Relaxed structures from a DFT study of Co on Al's site at the 1/2⟨110⟩ 60° dislocation in Al (Fm-3m)

They can include metastable forms and reference structures, such as a clean host or a free molecule. Learned potentials proposed many of the starting structures, and made any amorphous part.

The defect in the dipole's cell (Al629Co), relaxed in PBEsol with the first 420 atoms held:
630
Lattice="43.3893 0 -0.7098 1.2841 27.7781 0.7352 0 0 8.5178" pbc="T T T"
Al 42.283 10.453 -0.291
Al 39.009 12.646 -0.262
Al 27.617 3.15 -0.191
Al 22.583 3.271 -0.233
Al 24.313 5.518 -0.17
Al 40.767 8.048 -0.192
Al 37.442 10.248 -0.186
Al 36.067 0.99 -0.058
Al 32.639 3.179 -0.118
Al 37.671 3.33 -0.068
Al 29.294 5.449 -0.14
Al 34.268 5.519 -0.109
Al 39.254 5.678 -0.104
Al 26.018 7.792 -0.125
Al 30.944 7.769 -0.119
Al 21.109 7.94 -0.125
Al 35.867 7.873 -0.133
Al 41.154 1.187 -0.003
Al 42.734 3.523 -0.03
Al 2.209 8.272 0.344
Al 3.698 10.674 0.251
Al 0.896 5.864 0.652
Al 2.873 1.386 0.794
Al 4.491 3.717 0.83
Al 39.265 24.295 0.781
Al 44.328 24.488 0.819
Al 40.845 26.63 0.753
Al 41.233 19.77 0.943
Al 42.745 22.14 0.854
Al 8.019 1.49 0.991
Al 42.991 15.171 1.014
Al 39.718 17.365 1.043
Al 18.273 1.177 1.109
Al 13.153 1.408 1.09
Al 9.747 3.768 1.118
Al 6.125 5.994 1.135
Al 41.42 12.756 1.096
Al 38.171 14.949 1.142
Al 25.104 3.194 1.203
Al 20.053 3.373 1.179
Al 14.944 3.61 1.175
Al 21.814 5.596 1.242
Al 43.195 8.152 1.166
Al 39.868 10.345 1.187
Al 36.594 12.546 1.214
Al 33.527 0.907 1.316
Al 30.129 3.143 1.265
Al 35.153 3.246 1.332
Al 26.805 5.466 1.262
Al 31.78 5.468 1.298
Al 36.758 5.592 1.316
Al 16.768 5.804 1.251
Al 41.759 5.77 1.322
Al 11.492 6.012 1.274
Al 28.48 7.762 1.299
Al 33.406 7.808 1.298
Al 23.559 7.853 1.292
Al 18.676 8.045 1.302
Al 38.322 7.954 1.264
Al 13.914 8.303 1.338
Al 35.008 10.167 1.269
Al 38.609 1.086 1.392
Al 40.196 3.424 1.367
Al 9.278 8.399 1.398
Al 15.6 10.571 1.396
Al 17.28 12.84 1.433
Al 10.841 10.766 1.463
Al 12.485 13.056 1.479
Al 14.131 15.335 1.505
Al 9.285 15.421 1.545
Al 2.543 26.828 1.519
Al 4.59 8.361 1.597
Al 6.091 10.733 1.584
Al 7.673 13.087 1.55
Al 4.438 15.35 1.617
Al 1.169 17.57 1.647
Al 6.042 17.709 1.586
Al 10.927 17.733 1.557
Al 2.744 19.945 1.594
Al 12.593 20.028 1.586
Al 7.667 20.05 1.58
Al 4.342 22.299 1.57
Al 14.298 22.302 1.631
Al 9.317 22.37 1.6
Al 5.97 24.639 1.578
Al 7.621 26.969 1.622
Al 2.851 12.971 1.67
Al 16.026 24.549 1.694
Al 10.992 24.67 1.651
Al 12.698 26.944 1.728
Al 1.298 10.569 1.763
Al 17.784 26.762 1.766
Al 1.9 3.621 2.147
Al 38.295 26.529 2.14
Al 0.314 1.288 2.159
Al 3.465 5.945 2.217
Al 41.802 24.394 2.223
Al 43.389 26.731 2.198
Al 5.437 1.463 2.298
Al 43.678 19.864 2.326
Al 40.24 22.048 2.268
Al 7.12 3.751 2.441
Al 43.83 12.869 2.449
Al 42.132 17.473 2.403
Al 38.805 19.665 2.425
Al 15.714 1.298 2.523
Al 10.59 1.477 2.476
Al 42.283 10.453 2.548
Al 40.58 15.061 2.495
Al 27.617 3.15 2.649
Al 22.583 3.271 2.606
Al 17.508 3.488 2.596
Al 12.357 3.721 2.583
Al 40.767 8.048 2.648
Al 39.009 12.646 2.577
Al 32.639 3.179 2.722
Al 29.294 5.449 2.7
Al 24.312 5.518 2.669
Al 34.268 5.519 2.73
Al 19.304 5.694 2.663
Al 39.254 5.678 2.736
Al 14.176 5.92 2.684
Al 8.78 6.023 2.666
Al 26.018 7.792 2.714
Al 30.943 7.769 2.72
Al 21.109 7.94 2.714
Al 35.867 7.873 2.706
Al 16.274 8.166 2.736
Al 37.442 10.248 2.653
Al 36.067 0.99 2.781
Al 41.154 1.187 2.837
Al 37.671 3.33 2.771
Al 42.734 3.523 2.809
Al 11.592 8.408 2.785
Al 17.988 10.436 2.791
Al 13.221 10.698 2.846
Al 6.946 8.365 2.88
Al 8.466 10.761 2.934
Al 14.886 12.964 2.875
Al 10.078 13.096 2.929
Al 11.711 15.399 2.942
Al 5.264 13.044 3.023
Al 6.861 15.402 2.995
Al 3.602 17.651 3.031
Al 8.484 17.739 2.988
Al 13.367 17.689 2.969
Al 5.204 20.01 3.003
Al 15.051 19.967 3.008
Al 10.131 20.057 3.002
Al 1.852 22.226 2.984
Al 6.83 22.35 3.002
Al 11.806 22.353 3.037
Al 3.457 24.572 2.968
Al 8.481 24.676 3.034
Al 5.082 26.911 2.983
Al 3.698 10.674 3.091
Al 2.017 15.271 3.087
Al 13.506 24.626 3.097
Al 10.161 26.978 3.105
Al 2.209 8.272 3.184
Al 15.237 26.868 3.173
Al 0.896 5.864 3.491
Al 2.873 1.386 3.633
Al 39.265 24.295 3.62
Al 40.845 26.63 3.592
Al 4.491 3.717 3.669
Al 42.745 22.14 3.694
Al 44.328 24.488 3.658
Al 8.019 1.49 3.83
Al 41.233 19.77 3.782
Al 18.273 1.177 3.948
Al 13.153 1.408 3.929
Al 41.42 12.756 3.935
Al 42.991 15.171 3.853
Al 39.718 17.365 3.882
Al 25.104 3.194 4.042
Al 20.053 3.373 4.018
Al 14.944 3.61 4.014
Al 9.747 3.768 3.958
Al 6.125 5.994 3.974
Al 43.195 8.152 4.005
Al 39.868 10.345 4.027
Al 38.171 14.949 3.981
Al 30.129 3.143 4.105
Al 26.805 5.466 4.102
Al 31.78 5.468 4.137
Al 21.814 5.596 4.082
Al 16.768 5.804 4.09
Al 11.492 6.012 4.114
Al 28.48 7.762 4.138
Al 33.406 7.808 4.137
Al 23.559 7.853 4.131
Al 18.676 8.045 4.142
Al 38.322 7.954 4.104
Al 35.008 10.167 4.108
Al 36.594 12.546 4.053
Al 33.527 0.907 4.155
Al 38.609 1.086 4.231
Al 35.153 3.246 4.171
Al 40.196 3.424 4.206
Al 36.758 5.592 4.155
Al 41.759 5.77 4.161
Al 13.914 8.303 4.177
Al 9.278 8.399 4.238
Al 15.6 10.571 4.235
Al 10.841 10.766 4.302
Al 17.28 12.84 4.272
Al 12.485 13.056 4.318
Al 14.131 15.335 4.344
Al 4.59 8.361 4.436
Al 6.091 10.733 4.423
Al 7.673 13.087 4.389
Al 9.285 15.421 4.384
Al 6.042 17.709 4.425
Al 10.927 17.733 4.397
Al 2.744 19.945 4.433
Al 12.593 20.028 4.425
Al 7.667 20.05 4.419
Al 4.342 22.299 4.409
Al 9.317 22.37 4.44
Al 5.97 24.639 4.417
Al 2.543 26.828 4.358
Al 2.851 12.971 4.509
Al 4.438 15.35 4.456
Al 1.169 17.57 4.487
Al 14.298 22.302 4.47
Al 16.026 24.549 4.533
Al 10.992 24.67 4.49
Al 7.621 26.969 4.461
Al 1.298 10.569 4.602
Al 17.784 26.762 4.605
Al 12.698 26.944 4.567
Al 0.314 1.288 4.998
Al 1.9 3.621 4.986
Al 38.295 26.529 4.98
Al 43.389 26.731 5.037
Al 5.437 1.463 5.137
Al 3.465 5.945 5.056
Al 40.24 22.048 5.107
Al 41.802 24.394 5.062
Al 42.132 17.473 5.243
Al 43.678 19.864 5.165
Al 10.59 1.477 5.316
Al 7.12 3.751 5.281
Al 43.83 12.869 5.289
Al 40.58 15.061 5.334
Al 38.805 19.665 5.265
Al 15.714 1.298 5.362
Al 22.583 3.271 5.445
Al 17.508 3.488 5.436
Al 12.357 3.721 5.422
Al 42.283 10.453 5.387
Al 39.009 12.646 5.417
Al 27.617 3.15 5.488
Al 29.294 5.449 5.539
Al 24.312 5.518 5.508
Al 19.304 5.694 5.502
Al 14.176 5.92 5.523
Al 8.78 6.023 5.506
Al 35.867 7.873 5.545
Al 40.767 8.048 5.487
Al 37.442 10.248 5.493
Al 36.067 0.99 5.62
Al 32.639 3.179 5.561
Al 37.671 3.33 5.61
Al 42.734 3.523 5.648
Al 34.268 5.519 5.57
Al 39.254 5.678 5.575
Al 26.018 7.792 5.553
Al 30.944 7.769 5.56
Al 21.109 7.94 5.553
Al 16.274 8.166 5.576
Al 11.592 8.408 5.624
Al 17.988 10.436 5.63
Al 41.154 1.187 5.676
Al 6.946 8.365 5.72
Al 13.221 10.698 5.685
Al 14.886 12.964 5.714
Al 8.466 10.761 5.773
Al 10.078 13.096 5.768
Al 6.861 15.402 5.835
Al 11.711 15.399 5.781
Al 8.484 17.739 5.827
Al 13.367 17.689 5.809
Al 5.204 20.01 5.842
Al 15.051 19.967 5.847
Al 10.131 20.057 5.841
Al 1.852 22.226 5.823
Al 6.83 22.35 5.841
Al 3.457 24.572 5.807
Al 5.082 26.911 5.823
Al 3.698 10.674 5.93
Al 5.264 13.044 5.863
Al 2.017 15.271 5.926
Al 3.602 17.651 5.871
Al 11.806 22.353 5.877
Al 13.506 24.626 5.936
Al 8.481 24.676 5.873
Al 10.161 26.978 5.945
Al 2.209 8.272 6.023
Al 15.237 26.868 6.012
Al 0.896 5.864 6.33
Al 40.845 26.63 6.432
Al 2.873 1.386 6.472
Al 4.491 3.717 6.508
Al 42.745 22.14 6.533
Al 39.265 24.295 6.459
Al 44.328 24.488 6.497
Al 41.233 19.77 6.622
Al 8.019 1.49 6.669
Al 42.991 15.171 6.692
Al 39.718 17.365 6.722
Al 18.273 1.177 6.787
Al 13.153 1.408 6.769
Al 9.747 3.768 6.797
Al 6.125 5.994 6.814
Al 43.195 8.152 6.845
Al 41.42 12.756 6.775
Al 38.171 14.949 6.82
Al 30.129 3.143 6.944
Al 25.104 3.194 6.882
Al 20.053 3.373 6.858
Al 14.944 3.61 6.853
Al 26.805 5.466 6.941
Al 21.814 5.596 6.921
Al 16.768 5.804 6.929
Al 38.322 7.954 6.943
Al 35.008 10.167 6.948
Al 39.868 10.345 6.866
Al 36.594 12.546 6.893
Al 33.527 0.907 6.995
Al 35.153 3.246 7.01
Al 40.196 3.424 7.046
Al 31.78 5.468 6.976
Al 36.758 5.592 6.995
Al 41.759 5.77 7
Al 11.493 6.012 6.953
Al 28.48 7.762 6.977
Al 33.406 7.808 6.976
Al 23.559 7.853 6.971
Al 18.676 8.045 6.981
Al 13.914 8.303 7.016
Al 38.609 1.086 7.071
Al 9.278 8.399 7.077
Al 15.6 10.571 7.074
Al 10.841 10.766 7.142
Al 17.28 12.84 7.112
Al 7.673 13.087 7.228
Al 12.485 13.056 7.157
Al 14.131 15.335 7.183
Al 9.285 15.421 7.223
Al 10.927 17.733 7.236
Al 4.342 22.299 7.248
Al 2.543 26.828 7.197
Al 4.59 8.361 7.275
Al 6.091 10.733 7.262
Al 2.851 12.971 7.348
Al 4.438 15.35 7.295
Al 1.169 17.57 7.326
Al 6.042 17.709 7.265
Al 2.744 19.945 7.273
Al 12.593 20.028 7.264
Al 7.667 20.05 7.258
Al 14.298 22.302 7.31
Al 9.317 22.37 7.279
Al 5.97 24.639 7.256
Al 10.992 24.67 7.33
Al 7.621 26.969 7.301
Al 1.298 10.569 7.442
Al 16.026 24.549 7.372
Al 17.784 26.762 7.445
Al 12.698 26.944 7.406
Al 0.314 1.288 7.838
Al 1.9 3.621 7.826
Al 38.295 26.529 7.819
Al 3.465 5.945 7.895
Al 40.24 22.048 7.947
Al 41.802 24.394 7.901
Al 43.389 26.731 7.876
Al 5.437 1.463 7.977
Al 43.678 19.864 8.005
Al 7.12 3.751 8.12
Al 43.83 12.869 8.128
Al 42.132 17.473 8.082
Al 38.805 19.665 8.104
Al 15.714 1.298 8.202
Al 10.59 1.477 8.155
Al 40.58 15.061 8.174
Al 17.508 3.488 8.275
Al 12.357 3.721 8.262
Al 19.304 5.694 8.341
Al 8.78 6.023 8.345
Al 14.176 5.92 8.362
Al 16.274 8.166 8.415
Al 11.592 8.408 8.464
Al 17.988 10.436 8.47
Al 13.221 10.698 8.524
Al 6.946 8.365 8.559
Al 8.466 10.761 8.613
Al 14.886 12.964 8.553
Al 10.078 13.096 8.607
Al 11.711 15.399 8.621
Al 13.367 17.689 8.648
Al 3.457 24.572 8.647
Al 5.264 13.044 8.702
Al 6.861 15.402 8.674
Al 3.602 17.651 8.71
Al 8.484 17.739 8.667
Al 5.204 20.01 8.681
Al 15.051 19.967 8.687
Al 10.131 20.057 8.68
Al 1.852 22.226 8.663
Al 6.83 22.35 8.681
Al 11.806 22.353 8.716
Al 8.481 24.676 8.713
Al 5.082 26.911 8.662
Al 2.017 15.271 8.766
Al 13.506 24.626 8.776
Al 10.161 26.978 8.784
Al 15.237 26.868 8.852
Al 25.916 0.868 -0.263
Al 20.831 1.058 -0.305
Al 30.98 0.845 -0.154
Al 34.173 12.469 -0.157
Al 27.683 10.087 -0.1
Al 32.569 10.111 -0.125
Al 22.814 10.218 -0.081
Al 29.324 12.4 -0.089
Al 30.946 14.73 -0.094
Al 24.489 12.496 -0.048
Al 28.825 23.995 0.335
Al 23.664 24.213 0.292
Al 32.5 21.825 0.393
Al 25.471 26.386 0.376
Al 30.57 26.306 0.489
Al 34.12 24.104 0.657
Al 35.737 26.433 0.673
Al 37.715 21.954 0.817
Al 23.384 0.94 1.132
Al 36.386 19.552 1.106
Al 28.445 0.832 1.203
Al 34.903 17.154 1.206
Al 25.243 10.133 1.33
Al 30.126 10.084 1.311
Al 26.901 12.425 1.35
Al 31.747 12.422 1.305
Al 33.347 14.779 1.273
Al 30.112 17.085 1.333
Al 20.392 10.318 1.352
Al 22.073 12.592 1.39
Al 28.535 14.732 1.355
Al 23.726 14.857 1.422
Al 31.596 19.453 1.394
Al 18.945 15.12 1.468
Al 25.382 17.099 1.464
Al 20.64 17.4 1.506
Al 15.806 17.613 1.541
Al 27.024 19.313 1.476
Al 22.399 19.673 1.544
Al 17.515 19.882 1.586
Al 29.799 21.763 1.63
Al 24.446 21.875 1.601
Al 19.304 22.125 1.64
Al 26.264 24.045 1.725
Al 21.103 24.336 1.704
Al 28.016 26.32 1.83
Al 22.904 26.52 1.78
Al 31.478 24.047 1.898
Al 33.162 26.351 2.02
Al 35.147 21.871 2.118
Al 36.709 24.198 2.161
Al 20.831 1.058 2.534
Al 37.309 17.253 2.534
Al 25.913 0.862 2.576
Al 35.759 14.851 2.626
Al 30.983 0.845 2.685
Al 27.684 10.093 2.742
Al 32.569 10.111 2.713
Al 34.173 12.471 2.68
Al 30.934 14.749 2.743
Al 32.494 17.092 2.704
Al 33.977 19.46 2.686
Al 22.811 10.211 2.759
Al 29.323 12.409 2.751
Al 24.482 12.486 2.793
Al 19.675 12.715 2.832
Al 26.132 14.751 2.819
Al 27.766 17.031 2.838
Al 21.337 14.994 2.868
Al 16.547 15.239 2.908
Al 23.016 17.265 2.904
Al 18.234 17.514 2.947
Al 29.286 19.41 2.905
Al 24.747 19.512 2.958
Al 19.973 19.781 2.995
Al 27.094 21.708 3.017
Al 21.844 22.019 3.049
Al 16.796 22.224 3.058
Al 23.674 24.198 3.124
Al 18.557 24.448 3.122
Al 32.484 21.82 3.229
Al 28.836 24.006 3.175
Al 25.473 26.374 3.222
Al 20.339 26.646 3.192
Al 30.577 26.304 3.328
Al 34.116 24.1 3.496
Al 35.731 26.431 3.511
Al 37.716 21.952 3.656
Al 36.385 19.55 3.943
Al 28.445 0.83 4.042
Al 23.383 0.939 3.972
Al 34.902 17.151 4.038
Al 30.125 10.082 4.15
Al 31.748 12.421 4.139
Al 33.346 14.779 4.111
Al 25.244 10.13 4.17
Al 20.392 10.318 4.192
Al 26.902 12.418 4.198
Al 22.073 12.592 4.233
Al 28.538 14.719 4.214
Al 30.115 17.074 4.22
Al 23.725 14.854 4.266
Al 18.946 15.12 4.309
Al 25.384 17.094 4.277
Al 31.612 19.449 4.266
Al 20.641 17.402 4.353
Al 15.805 17.613 4.381
Al 27.017 19.326 4.39
Al 22.394 19.675 4.417
Al 17.515 19.882 4.424
Al 29.8 21.765 4.482
Al 24.423 21.885 4.459
Al 19.306 22.125 4.475
Al 21.101 24.339 4.54
Al 26.274 24.021 4.584
Al 22.905 26.522 4.613
Al 31.472 24.039 4.741
Al 28.017 26.314 4.672
Al 33.16 26.349 4.858
Al 35.157 21.872 4.953
Al 36.714 24.198 4.999
Al 25.916 0.867 5.417
Al 20.831 1.057 5.374
Al 37.309 17.254 5.372
Al 30.977 0.841 5.523
Al 34.174 12.47 5.52
Al 35.761 14.852 5.466
Al 32.518 17.083 5.544
Al 33.997 19.455 5.525
Al 27.683 10.085 5.582
Al 32.57 10.111 5.552
Al 22.814 10.216 5.599
Al 29.324 12.396 5.595
Al 24.489 12.491 5.635
Al 30.945 14.727 5.586
Al 19.677 12.719 5.672
Al 26.136 14.796 5.665
Al 21.344 15.005 5.71
Al 16.544 15.236 5.746
Al 27.765 17.101 5.723
Al 23.055 17.29 5.746
Al 18.229 17.512 5.788
Al 29.22 19.462 5.823
Al 19.962 19.78 5.838
Al 24.833 19.576 5.86
Al 27.068 21.585 5.925
Al 21.816 22.032 5.888
Al 16.795 22.223 5.897
Al 28.813 23.981 6.02
Al 23.659 24.22 5.958
Al 18.556 24.448 5.96
Al 20.339 26.648 6.03
Al 32.536 21.825 6.064
Al 25.477 26.378 6.062
Al 30.564 26.3 6.163
Al 34.133 24.11 6.332
Al 35.74 26.436 6.35
Al 37.716 21.954 6.496
Al 23.381 0.944 6.811
Al 36.391 19.552 6.784
Al 28.442 0.829 6.882
Al 34.907 17.151 6.883
Al 25.246 10.133 7.008
Al 30.128 10.078 6.99
Al 20.393 10.32 7.031
Al 26.902 12.439 7.035
Al 31.75 12.419 6.982
Al 28.536 14.748 7.049
Al 33.355 14.774 6.953
Al 30.168 17.041 7.032
Al 22.078 12.604 7.071
Al 23.739 14.882 7.103
Al 18.946 15.124 7.147
Al 25.433 17.212 7.128
Co 27.028 19.235 7.124
Al 31.611 19.449 7.088
Al 20.653 17.404 7.188
Al 15.803 17.612 7.219
Al 22.406 19.683 7.241
Al 17.51 19.882 7.265
Al 29.941 21.83 7.326
Al 24.337 21.932 7.3
Al 19.303 22.127 7.317
Al 26.267 24 7.407
Al 21.094 24.344 7.381
Al 28.011 26.308 7.509
Al 22.903 26.521 7.455
Al 31.525 24.082 7.582
Al 33.178 26.364 7.699
Al 35.145 21.872 7.794
Al 36.708 24.198 7.84
Al 37.309 17.253 8.212
Al 35.762 14.853 8.307
Al 32.518 17.084 8.387
Al 33.989 19.461 8.365
Al 19.676 12.719 8.51
Al 26.136 14.81 8.49
Al 21.342 15.004 8.544
Al 27.76 17.126 8.463
Al 29.203 19.473 8.492
Al 16.544 15.237 8.586
Al 23.052 17.288 8.579
Al 18.229 17.511 8.624
Al 24.85 19.551 8.556
Al 27.072 21.606 8.621
Al 19.962 19.779 8.672
Al 21.819 22.03 8.733
Al 16.795 22.223 8.737
Al 18.557 24.448 8.8
Al 20.339 26.647 8.871
